Relaxed structures from a DFT study of N on O's site in amorphous InGaZnO4

They can include metastable forms and reference structures, such as a clean host or a free molecule. Learned potentials proposed many of the starting structures, and made any amorphous part.

A periodic cell (Ga24In24NO95Zn24, charge +1), relaxed in r2SCAN:
168
Lattice="12.747 0 0 0 12.747 0 0 0 12.747" pbc="T T T"
In 8.714 1.776 0.063
O 6.836 2.904 0.055
O 3.785 7.067 0.111
O 9.96 3.43 0.204
In 7.067 10.146 0.172
O 6.774 5.718 0.32
O 10.377 7.013 0.329
O 8.267 12.296 0.287
Zn 5.119 2.034 0.474
O 5.986 8.354 0.587
Ga 10.028 11.545 0.619
O 11.344 0.119 0.722
O 9.055 9.636 0.694
In 3.404 11.636 0.656
In 0.198 3.222 0.795
O 1.002 6.781 1.103
O 1.562 12.579 1.155
Zn 3.926 8.719 1.301
O 12.532 10.276 1.436
O 3.998 0.822 1.492
Zn 3.396 4.066 1.736
Zn 6.968 7.107 1.693
Zn 6.757 4.23 1.772
Zn 10.123 3.994 2.016
O 8.216 1.744 2.149
O 5.091 3.275 2.126
O 1.819 2.962 2.188
Ga 10.316 6.981 2.154
Zn 12.482 12.195 2.199
O 11.623 2.755 2.345
Ga 2.216 1.131 2.36
O 7.025 10.387 2.371
O 3.885 10.459 2.42
O 9.647 11.48 2.515
In 7.768 12.51 2.46
O 11.262 5.51 2.618
O 8.528 7.304 2.743
O 8.354 4.44 2.881
In 8.937 9.435 2.883
O 3.44 7.803 2.959
O 10.902 8.488 3.027
In 1.508 6.876 3.115
Ga 12.378 9.55 3.111
Zn 5.087 1.611 3.229
O 6.171 6.069 3.207
Ga 5.473 10.654 3.341
O 0.616 0.854 3.438
O 3.006 5.203 3.373
O 5.902 12.465 3.592
Ga 4.452 6.439 3.689
O 3.24 1.509 3.976
Ga 11.955 2.171 4.047
O 1.107 8.826 3.965
O 12.01 11.143 3.953
In 8.394 2.597 4.101
Ga 7.986 5.9 4.18
Zn 2.958 9.662 4.153
O 8.358 0.338 4.549
In 2.309 3.45 4.478
In 10.089 11.819 4.564
In 11.413 5.246 4.689
O 5.085 9.544 4.73
O 6.401 2.055 4.798
O 10.278 3.328 4.776
O 0.499 6.314 4.873
O 8.961 9.888 4.901
O 0.287 3.451 4.998
O 9.673 6.377 4.986
O 2.316 11.492 5.026
Zn 0.39 12.384 4.951
O 11.3 0.815 5.111
Ga 6.624 0.233 5.368
Ga 3.2 0.323 5.404
O 7.598 4.503 5.486
O 4.431 6.92 5.45
O 3.928 3.627 5.787
Zn 5.848 3.585 5.829
O 7.331 7.192 5.801
Ga 5.741 8.216 5.848
O 4.838 12.645 6.039
In 9.484 8.177 6.06
In 0.536 7.936 6.169
O 11.527 8.98 6.231
O 2.204 1.297 6.61
Zn 9.648 3.821 6.638
Zn 3.759 5.52 6.55
O 10.045 11.779 6.628
O 2.218 9.074 6.66
Zn 1.774 10.896 6.843
O 11.446 4.91 6.867
O 0.11 12.035 6.884
Ga 0.204 3.804 6.987
O 1.926 4.511 7.044
Ga 7.322 5.671 7.065
O 7.099 12.198 7.061
Zn 11.546 10.597 7.212
In 10.896 0.857 7.261
O 5.626 4.92 7.339
O 9.306 2.098 7.544
Ga 8.532 11.17 7.459
O 12.542 2.115 7.596
O 5.528 8.853 7.552
O 8.346 9.367 7.729
In 3.186 2.822 7.784
Ga 1.048 0.61 8.023
O 8.648 4.741 8.046
O 10.14 7.185 7.989
In 5.199 12.333 8.051
O 3.464 6.768 8.208
In 3.599 8.875 8.23
O 0.34 7.144 8.305
O 4.776 1.642 8.363
Ga 11.584 5.941 8.517
O 2.192 11.887 8.474
O 7.018 6.757 8.745
Zn 9.942 8.854 8.925
O 0.132 4.459 8.989
In 1.856 5.616 9.003
N 10.714 10.575 9.017
O 9.478 11.514 9.098
In 5.128 5.855 9.167
O 4.598 10.694 9.246
O 1.825 1.848 9.304
In 6.832 8.85 9.304
O 12.037 0.397 9.367
In 8.762 2.797 9.433
O 3.489 4.288 9.362
In 8.896 6.25 9.6
O 2.204 9.311 9.804
In 12.586 2.505 9.922
O 6.146 0.123 10.034
Ga 5.573 1.882 10.005
O 6.746 3.244 9.96
Zn 0.585 8.097 10.018
O 10.689 3.152 10.18
Ga 2.167 11.155 10.154
O 10.905 6.005 10.283
Ga 11.601 11.6 10.32
O 8.774 8.228 10.439
O 5.149 7.889 10.521
O 7.031 10.463 10.748
Zn 8.261 12.099 10.687
O 8.739 1.183 10.822
Ga 5.259 11.448 10.842
O 1.897 6.74 10.86
Zn 2.563 1.319 11.033
O 8.636 4.737 10.998
O 5.329 5.224 11.138
Zn 3.726 4.015 11.24
O 0.546 11.318 11.157
O 3.265 12.207 11.214
Zn 3.316 8.409 11.25
O 4.321 2.157 11.397
Ga 10.554 4.46 11.486
Ga 6.955 4.318 11.607
O 12.323 8.437 11.597
O 10.462 10.941 11.653
O 0.765 1.929 11.871
In 10.197 8.763 11.905
Ga 5.508 6.872 12.157
O 12.311 4.696 12.255
Zn 0.229 0.131 12.435
Ga 2.195 6.167 12.601
Zn 12.203 6.613 12.576
Zn 0.713 9.714 12.65
O 2.624 4.401 12.741
O 2.686 9.662 12.672
O 5.334 11.28 12.654

A periodic cell (Ga24In24NO95Zn24, charge +1), relaxed in HSE06:
168
Lattice="12.747 0 0 0 12.747 0 0 0 12.747" pbc="T T T"
O 6.825 2.91 0.043
In 8.683 1.782 0.06
O 3.788 7.075 0.087
O 9.914 3.433 0.205
In 7.056 10.142 0.17
O 6.757 5.715 0.318
O 10.381 7.043 0.348
O 8.265 12.308 0.296
Zn 5.103 2.037 0.469
O 5.991 8.351 0.585
Ga 10.016 11.556 0.61
O 11.359 0.089 0.726
O 9.042 9.652 0.683
In 3.414 11.632 0.653
In 0.212 3.214 0.787
O 1.017 6.75 1.121
O 1.585 12.584 1.147
Zn 3.932 8.714 1.3
O 4.009 0.807 1.506
O 12.587 10.262 1.463
Zn 6.961 7.091 1.697
Zn 3.388 4.071 1.753
Zn 6.759 4.213 1.756
Zn 10.127 3.999 2.008
O 8.19 1.741 2.144
O 5.086 3.268 2.117
O 1.82 2.953 2.172
Ga 10.302 6.992 2.168
Zn 12.504 12.173 2.193
O 11.639 2.766 2.329
Ga 2.227 1.132 2.357
O 7.028 10.393 2.366
O 3.903 10.459 2.42
O 9.642 11.478 2.512
In 7.776 12.508 2.462
O 11.232 5.52 2.636
O 8.52 7.321 2.744
O 8.339 4.438 2.888
In 8.935 9.443 2.875
O 3.437 7.785 2.95
O 10.895 8.504 3.018
In 1.511 6.875 3.129
Ga 12.38 9.545 3.126
Zn 5.088 1.612 3.236
O 6.165 6.081 3.227
Ga 5.486 10.652 3.349
O 0.627 0.848 3.427
O 3.002 5.197 3.401
O 5.918 12.46 3.598
Ga 4.448 6.442 3.706
O 3.236 1.52 3.986
Ga 11.981 2.173 4.02
O 1.114 8.821 3.968
O 12.005 11.138 3.958
In 8.398 2.595 4.082
Zn 2.952 9.682 4.123
Ga 7.975 5.899 4.187
O 8.367 0.341 4.537
In 2.323 3.45 4.503
In 10.09 11.816 4.552
In 11.394 5.251 4.695
O 5.095 9.54 4.73
O 6.42 2.062 4.798
O 10.267 3.334 4.769
O 0.469 6.335 4.868
O 8.98 9.885 4.89
Zn 0.392 12.382 4.94
O 0.303 3.441 4.991
O 9.663 6.39 4.985
O 2.328 11.503 5.033
O 11.293 0.825 5.071
Ga 6.634 0.242 5.36
Ga 3.205 0.334 5.416
O 7.598 4.516 5.499
O 4.424 6.924 5.461
O 3.932 3.62 5.812
Zn 5.857 3.585 5.846
O 7.325 7.199 5.814
Ga 5.735 8.216 5.859
O 4.846 12.669 6.043
In 9.489 8.181 6.056
In 0.524 7.93 6.187
O 11.527 8.976 6.255
O 2.208 1.286 6.63
Zn 9.625 3.834 6.633
Zn 3.769 5.517 6.57
O 10.038 11.804 6.613
O 2.179 9.073 6.706
Zn 1.768 10.907 6.839
O 11.449 4.903 6.859
O 0.098 12.046 6.867
Ga 0.202 3.799 6.985
O 1.923 4.498 7.045
O 7.102 12.199 7.045
Ga 7.325 5.685 7.073
In 10.894 0.886 7.195
Zn 11.531 10.617 7.207
O 5.631 4.94 7.352
Ga 8.535 11.172 7.442
O 9.321 2.109 7.554
O 12.533 2.109 7.587
O 5.514 8.837 7.569
O 8.34 9.375 7.717
In 3.176 2.813 7.798
Ga 1.026 0.602 8.034
O 10.143 7.182 7.984
In 5.22 12.351 8.044
O 8.644 4.752 8.051
O 3.455 6.769 8.228
In 3.589 8.873 8.231
O 0.339 7.125 8.311
O 4.768 1.642 8.375
Ga 11.583 5.931 8.512
O 2.143 11.873 8.489
O 7.027 6.765 8.76
Zn 9.938 8.856 8.913
O 0.132 4.444 8.981
In 1.85 5.601 9.003
N 10.685 10.598 9.01
O 9.476 11.499 9.08
In 5.128 5.881 9.163
O 4.585 10.725 9.22
O 1.813 1.851 9.3
In 6.844 8.843 9.299
O 12.057 0.395 9.373
In 8.778 2.782 9.441
O 3.486 4.294 9.352
In 8.906 6.25 9.597
O 2.222 9.303 9.819
In 12.579 2.493 9.915
O 6.147 0.119 10.026
Ga 5.581 1.878 10.007
O 6.772 3.219 9.964
Zn 0.601 8.076 10.032
O 10.691 3.132 10.199
Ga 2.163 11.148 10.161
O 10.902 5.977 10.269
Ga 11.605 11.594 10.309
O 8.801 8.226 10.436
O 5.165 7.893 10.522
O 7.027 10.449 10.741
Zn 8.278 12.088 10.681
O 8.733 1.181 10.832
Ga 5.263 11.44 10.821
O 1.884 6.713 10.863
Zn 2.564 1.316 11.02
O 8.636 4.751 10.995
O 5.351 5.231 11.113
Zn 3.749 4.025 11.229
O 0.539 11.307 11.156
O 3.255 12.202 11.216
Zn 3.328 8.411 11.257
O 4.323 2.159 11.388
Ga 10.546 4.447 11.49
Ga 6.962 4.318 11.594
O 12.315 8.434 11.598
O 10.455 10.945 11.645
O 0.757 1.932 11.866
In 10.194 8.769 11.914
Ga 5.516 6.875 12.15
O 12.284 4.691 12.289
Zn 0.24 0.129 12.435
Ga 2.204 6.165 12.604
Zn 12.199 6.611 12.606
Zn 0.714 9.712 12.646
O 5.33 11.267 12.631
O 2.658 4.411 12.74
O 2.696 9.666 12.68

A periodic cell (Ga24In24NO95Zn24, net moment 1 μB), relaxed in r2SCAN:
168
Lattice="12.747 0 0 0 12.747 0 0 0 12.747" pbc="T T T"
O 2.615 4.34 0.025
In 8.683 1.838 0.13
O 6.795 2.962 0.092
O 9.938 3.485 0.228
In 7.064 10.179 0.161
O 6.787 5.754 0.308
O 3.816 7.005 0.252
O 10.449 6.974 0.285
O 8.255 12.295 0.27
Zn 5.096 2.053 0.492
Ga 10.004 11.521 0.549
O 5.997 8.382 0.577
O 11.299 0.102 0.683
O 9.079 9.65 0.673
In 3.363 11.631 0.653
In 0.198 3.21 0.789
O 0.987 6.709 1.113
O 1.537 12.624 1.115
Zn 3.909 8.725 1.3
O 12.592 10.289 1.42
O 3.985 0.827 1.505
Zn 6.995 7.145 1.673
Zn 3.395 4.044 1.766
Zn 6.733 4.278 1.78
Zn 10.134 3.996 2.046
Ga 10.373 6.966 2.103
O 8.194 1.728 2.186
O 1.796 2.967 2.218
O 5.095 3.276 2.178
Zn 12.461 12.203 2.151
O 11.613 2.724 2.345
Ga 2.202 1.135 2.356
O 7.048 10.378 2.373
O 3.889 10.467 2.422
O 9.681 11.476 2.522
In 7.813 12.482 2.486
O 11.277 5.493 2.633
O 8.576 7.294 2.703
O 8.348 4.43 2.892
In 8.988 9.427 2.857
O 3.444 7.823 2.994
O 10.949 8.477 2.972
In 1.517 6.87 3.099
Ga 12.413 9.555 3.082
Zn 5.097 1.592 3.243
O 6.196 6.104 3.199
Ga 5.485 10.66 3.327
O 0.597 0.836 3.431
O 3.026 5.206 3.385
O 5.932 12.466 3.606
Ga 4.467 6.448 3.687
O 3.238 1.519 3.979
O 1.118 8.819 3.969
O 12.011 11.123 3.956
Ga 11.944 2.15 4.061
In 8.39 2.595 4.123
Ga 8.01 5.904 4.167
Zn 2.982 9.646 4.157
In 2.309 3.46 4.506
O 8.391 0.303 4.594
In 10.097 11.758 4.647
In 11.42 5.25 4.697
O 5.108 9.552 4.724
O 6.425 2.046 4.839
O 10.274 3.322 4.778
O 0.523 6.293 4.859
O 9.001 9.854 4.883
Zn 0.422 12.353 4.918
O 0.278 3.441 5.001
O 9.678 6.386 4.987
O 2.362 11.502 5.009
O 11.285 0.791 5.143
Ga 6.656 0.218 5.403
Ga 3.223 0.342 5.41
O 7.587 4.533 5.494
O 4.467 6.908 5.454
O 3.938 3.632 5.804
Zn 5.852 3.594 5.848
O 7.353 7.228 5.832
Ga 5.747 8.229 5.851
O 4.858 12.646 6.049
In 9.472 8.182 6.096
In 0.599 7.91 6.152
O 11.558 8.942 6.174
O 2.218 1.32 6.606
Zn 9.639 3.844 6.64
Zn 3.749 5.535 6.571
O 2.271 9.073 6.639
Zn 1.88 10.907 6.842
O 10.17 11.677 6.78
O 0.193 12.011 6.837
O 11.439 4.912 6.861
Ga 0.213 3.828 7
O 1.928 4.537 7.038
Ga 7.309 5.7 7.079
O 7.129 12.217 7.105
Zn 11.751 10.521 7.16
In 10.88 0.88 7.291
O 5.622 4.944 7.361
O 9.286 2.129 7.547
O 12.553 2.131 7.591
O 5.551 8.856 7.554
Ga 8.606 11.319 7.712
In 3.168 2.849 7.808
O 8.43 9.479 7.845
Ga 1.052 0.608 7.999
O 10.121 7.199 7.971
O 8.638 4.766 8.051
In 5.206 12.352 8.066
O 3.456 6.787 8.207
O 0.344 7.15 8.251
In 3.625 8.891 8.262
O 4.761 1.657 8.378
Ga 11.581 5.97 8.494
O 2.242 11.923 8.463
O 7.011 6.788 8.777
Zn 10.008 8.94 8.948
O 0.136 4.481 8.98
In 1.823 5.709 9.065
N 11.651 9.92 9.055
O 11.963 0.344 9.247
In 5.109 5.877 9.194
O 4.629 10.692 9.219
O 1.801 1.831 9.315
In 6.835 8.888 9.317
O 9.341 11.858 9.308
In 8.724 2.87 9.433
O 3.449 4.316 9.368
In 8.903 6.296 9.598
Zn 0.26 8.609 9.669
O 2.172 9.339 9.762
In 12.577 2.513 9.905
O 6.677 3.313 9.944
Ga 5.547 1.916 10.026
Ga 11.159 11.557 9.978
O 6.095 0.142 10.083
Ga 2.083 11.184 10.143
O 10.68 3.139 10.183
O 10.905 6.001 10.264
O 8.833 8.28 10.418
O 5.079 7.887 10.526
Zn 8.046 12.297 10.681
O 6.949 10.458 10.768
O 8.569 1.378 10.904
O 1.977 6.708 10.932
Ga 5.18 11.436 10.862
O 8.622 4.751 10.976
Zn 2.53 1.303 11.061
O 0.526 11.325 11.141
Zn 3.694 4.023 11.239
O 5.291 5.24 11.166
Zn 3.169 8.353 11.228
O 3.263 12.189 11.194
O 4.288 2.161 11.414
Ga 10.546 4.462 11.482
O 12.372 8.403 11.534
Ga 6.934 4.349 11.609
O 10.52 10.864 11.593
O 0.718 1.906 11.854
In 10.254 8.741 11.911
O 12.316 4.667 12.22
Ga 5.476 6.901 12.168
Zn 0.136 0.069 12.322
Zn 12.289 6.606 12.4
Zn 0.677 9.781 12.539
Ga 2.238 6.126 12.656
O 2.684 9.636 12.675
O 5.315 11.32 12.684

A periodic cell (Ga24In24NO95Zn24, net moment 1 μB), relaxed in HSE06:
168
Lattice="12.747 0 0 0 12.747 0 0 0 12.747" pbc="T T T"
O 2.667 4.36 0.019
In 8.667 1.847 0.126
O 6.792 2.964 0.084
O 9.922 3.48 0.227
O 3.812 7.032 0.203
In 7.056 10.176 0.154
O 6.768 5.748 0.307
O 10.439 6.995 0.308
O 8.25 12.298 0.27
Zn 5.081 2.058 0.488
Ga 9.992 11.523 0.533
O 6.01 8.378 0.569
In 3.371 11.63 0.65
O 11.307 0.071 0.683
O 9.076 9.667 0.66
In 0.182 3.187 0.781
O 1.01 6.683 1.138
O 1.558 12.632 1.104
Zn 3.909 8.725 1.294
O 3.994 0.815 1.52
O 12.647 10.283 1.453
Zn 6.988 7.13 1.676
Zn 3.374 4.046 1.786
Zn 6.724 4.272 1.773
Zn 10.133 4.003 2.04
Ga 10.354 6.977 2.122
Zn 12.479 12.186 2.143
O 8.188 1.718 2.176
O 1.782 2.956 2.184
O 5.084 3.271 2.165
Ga 2.207 1.141 2.348
O 11.613 2.726 2.342
O 7.052 10.383 2.366
O 3.906 10.467 2.422
O 9.674 11.476 2.52
In 7.819 12.478 2.481
O 11.246 5.503 2.651
O 8.564 7.314 2.709
O 8.332 4.426 2.898
In 8.989 9.439 2.851
O 3.443 7.8 2.978
O 10.943 8.494 2.961
In 1.52 6.869 3.119
Ga 12.415 9.552 3.099
Zn 5.093 1.594 3.244
O 6.189 6.107 3.213
Ga 5.498 10.658 3.332
O 0.601 0.829 3.418
O 3.018 5.196 3.419
O 5.948 12.462 3.607
Ga 4.464 6.446 3.702
O 3.228 1.538 3.984
Ga 11.963 2.148 4.045
O 1.125 8.816 3.975
O 12.001 11.114 3.974
In 8.4 2.587 4.099
Zn 2.98 9.663 4.125
Ga 8.003 5.901 4.174
In 2.321 3.462 4.547
O 8.397 0.308 4.58
In 10.094 11.765 4.636
In 11.402 5.253 4.703
O 5.118 9.549 4.723
O 6.446 2.056 4.829
O 10.259 3.329 4.775
O 0.491 6.317 4.859
O 9.024 9.853 4.875
Zn 0.427 12.348 4.904
O 0.29 3.433 4.993
O 9.671 6.399 4.981
O 2.377 11.514 5.015
O 11.279 0.802 5.123
Ga 6.665 0.231 5.39
Ga 3.231 0.356 5.413
O 7.592 4.549 5.511
O 4.464 6.912 5.461
O 3.953 3.626 5.83
O 7.35 7.237 5.845
Zn 5.868 3.601 5.856
Ga 5.744 8.23 5.861
O 4.868 12.679 6.05
In 9.475 8.184 6.088
In 0.586 7.908 6.174
O 11.556 8.933 6.231
O 2.23 1.323 6.615
Zn 9.615 3.848 6.638
Zn 3.763 5.535 6.59
O 2.235 9.073 6.683
Zn 1.88 10.918 6.839
O 10.159 11.705 6.771
O 0.195 12.024 6.823
O 11.44 4.902 6.855
Ga 0.213 3.825 6.998
O 1.93 4.518 7.024
Ga 7.316 5.713 7.09
Zn 11.734 10.557 7.133
O 7.132 12.221 7.089
In 10.885 0.899 7.26
O 5.629 4.968 7.376
O 9.303 2.135 7.566
O 12.556 2.127 7.581
O 5.539 8.839 7.57
Ga 8.602 11.319 7.698
In 3.168 2.846 7.821
O 8.426 9.485 7.836
Ga 1.049 0.608 7.991
O 10.111 7.182 7.961
O 8.631 4.767 8.063
In 5.226 12.367 8.056
O 3.444 6.79 8.221
O 0.34 7.129 8.257
In 3.618 8.892 8.266
O 4.75 1.65 8.398
Ga 11.576 5.958 8.488
O 2.207 11.918 8.472
O 7.024 6.796 8.788
Zn 10 8.913 8.933
O 0.143 4.467 8.969
In 1.818 5.7 9.069
N 11.648 9.902 9.078
O 11.941 0.342 9.227
In 5.11 5.914 9.188
O 4.616 10.724 9.19
O 1.789 1.83 9.309
In 6.849 8.879 9.311
O 9.319 11.841 9.301
In 8.742 2.861 9.445
O 3.445 4.325 9.356
In 8.908 6.286 9.602
Zn 0.28 8.578 9.695
O 2.189 9.338 9.773
In 12.573 2.502 9.889
Ga 5.554 1.907 10.032
O 6.702 3.281 9.955
Ga 11.123 11.574 9.958
O 6.101 0.136 10.083
Ga 2.081 11.181 10.148
O 10.69 3.126 10.197
O 10.9 5.974 10.248
O 8.849 8.265 10.422
O 5.09 7.886 10.516
Zn 8.038 12.3 10.68
O 6.934 10.437 10.761
Ga 5.175 11.429 10.844
O 8.591 1.373 10.912
O 1.958 6.697 10.931
O 8.626 4.752 10.979
Zn 2.53 1.301 11.05
O 5.321 5.25 11.135
O 0.531 11.321 11.141
Zn 3.726 4.036 11.225
Zn 3.171 8.344 11.238
O 3.263 12.188 11.191
O 4.289 2.164 11.407
Ga 10.551 4.452 11.485
Ga 6.942 4.344 11.6
O 12.36 8.399 11.556
O 10.515 10.86 11.573
O 0.703 1.908 11.842
In 10.252 8.741 11.914
Ga 5.485 6.906 12.156
Zn 0.141 0.064 12.318
O 12.301 4.667 12.255
Zn 12.281 6.611 12.46
Zn 0.677 9.786 12.541
Ga 2.241 6.124 12.652
O 2.692 9.648 12.68
O 5.309 11.306 12.664

A periodic cell (Ga24In24NO95Zn24, charge -1), relaxed in r2SCAN:
168
Lattice="12.747 0 0 0 12.747 0 0 0 12.747" pbc="T T T"
O 2.59 4.317 0.029
In 8.679 1.843 0.127
O 6.789 2.964 0.083
In 7.066 10.17 0.149
O 9.904 3.508 0.23
O 6.8 5.751 0.301
O 3.849 6.929 0.344
O 10.416 6.961 0.268
O 8.255 12.309 0.265
Zn 5.095 2.053 0.491
Ga 10.006 11.536 0.549
O 5.989 8.38 0.581
O 11.306 0.115 0.702
O 9.067 9.637 0.66
In 3.369 11.622 0.654
In 0.242 3.225 0.785
O 1 6.676 1.138
O 1.558 12.635 1.12
Zn 3.919 8.707 1.313
O 4.004 0.824 1.512
O 12.65 10.29 1.452
Zn 6.992 7.142 1.669
Zn 3.407 4.058 1.768
Zn 6.743 4.274 1.771
Zn 10.147 4.003 2.044
Ga 10.355 6.968 2.085
O 8.179 1.735 2.182
O 1.819 2.968 2.235
O 5.101 3.279 2.177
Zn 12.478 12.196 2.153
O 11.638 2.747 2.335
Ga 2.216 1.133 2.368
O 7.038 10.385 2.36
O 3.888 10.468 2.429
O 9.67 11.479 2.509
In 7.803 12.485 2.478
O 11.274 5.509 2.627
O 8.566 7.293 2.704
In 8.977 9.431 2.838
O 8.349 4.429 2.89
O 10.936 8.491 2.924
O 3.45 7.835 3.021
In 1.526 6.874 3.118
Ga 12.403 9.554 3.107
Zn 5.1 1.593 3.246
O 6.196 6.103 3.196
Ga 5.484 10.658 3.33
O 0.605 0.845 3.434
O 3.037 5.207 3.393
O 5.93 12.464 3.61
Ga 4.473 6.451 3.694
O 12.001 11.144 3.937
O 3.245 1.511 3.99
O 1.118 8.817 3.97
Ga 11.946 2.155 4.051
In 8.391 2.595 4.123
Ga 8.009 5.902 4.167
Zn 2.973 9.655 4.17
In 2.31 3.457 4.51
O 8.384 0.312 4.581
In 10.088 11.754 4.638
In 11.425 5.259 4.691
O 5.124 9.553 4.732
O 6.422 2.048 4.841
O 10.274 3.336 4.766
O 0.532 6.284 4.867
O 8.964 9.859 4.859
Zn 0.402 12.367 4.921
O 0.28 3.439 5.002
O 9.675 6.379 4.978
O 2.355 11.492 5.015
O 11.263 0.807 5.122
Ga 6.656 0.218 5.403
Ga 3.214 0.329 5.42
O 7.579 4.532 5.49
O 4.481 6.902 5.463
O 3.938 3.633 5.808
O 7.359 7.224 5.832
Zn 5.849 3.597 5.851
Ga 5.759 8.229 5.857
O 11.543 8.945 6.01
O 4.857 12.645 6.049
In 9.503 8.194 6.065
In 0.559 7.922 6.155
O 2.217 1.319 6.613
Zn 9.657 3.838 6.641
Zn 3.746 5.536 6.578
O 2.259 9.072 6.624
O 10.141 11.682 6.746
Zn 1.803 10.892 6.841
O 0.164 12.035 6.82
O 11.443 4.914 6.859
Ga 0.212 3.827 7.003
O 1.928 4.534 7.037
Ga 7.311 5.7 7.078
O 7.13 12.23 7.107
Zn 11.707 10.465 7.189
In 10.893 0.844 7.293
O 5.622 4.945 7.368
O 9.316 2.129 7.552
O 12.546 2.132 7.592
O 5.543 8.844 7.562
Ga 8.609 11.321 7.717
In 3.159 2.846 7.814
O 8.409 9.486 7.837
Ga 1.037 0.594 8.002
O 8.642 4.766 8.043
O 10.124 7.199 7.951
In 5.21 12.353 8.064
O 3.454 6.793 8.208
In 3.609 8.903 8.244
O 0.342 7.155 8.255
O 4.759 1.658 8.38
Ga 11.584 5.981 8.489
O 2.224 11.906 8.46
O 7.006 6.784 8.779
Zn 10.033 8.953 8.917
O 0.14 4.478 8.983
N 11.655 9.944 9.034
In 1.815 5.725 9.067
In 5.103 5.884 9.201
O 4.632 10.695 9.212
O 11.987 0.341 9.268
O 1.803 1.824 9.314
In 6.854 8.889 9.31
O 9.355 11.879 9.301
In 8.733 2.876 9.429
O 3.442 4.32 9.366
In 8.909 6.31 9.589
Zn 0.213 8.673 9.688
O 2.179 9.337 9.766
In 12.572 2.499 9.902
O 6.676 3.316 9.933
Ga 5.55 1.917 10.025
Ga 11.198 11.504 9.974
O 6.099 0.145 10.082
Ga 2.078 11.181 10.146
O 10.682 3.134 10.205
O 10.902 5.996 10.253
O 8.829 8.282 10.412
O 5.078 7.872 10.548
Zn 8.063 12.301 10.672
O 6.948 10.461 10.762
O 8.552 1.392 10.902
O 2.049 6.691 10.946
Ga 5.183 11.439 10.858
O 8.619 4.754 10.957
Zn 2.531 1.293 11.059
Zn 3.676 4.021 11.236
O 5.282 5.227 11.171
Zn 3.177 8.358 11.212
O 0.564 11.326 11.193
O 3.276 12.184 11.191
O 4.287 2.162 11.411
Ga 10.542 4.473 11.486
Ga 6.936 4.348 11.598
O 12.397 8.374 11.593
O 10.522 10.877 11.616
O 0.728 1.91 11.857
In 10.274 8.749 11.887
O 12.308 4.672 12.234
Ga 5.467 6.885 12.181
Zn 0.135 0.076 12.332
Zn 12.285 6.605 12.45
Zn 0.692 9.765 12.559
Ga 2.255 6.121 12.675
O 2.716 9.605 12.685
O 5.321 11.321 12.682
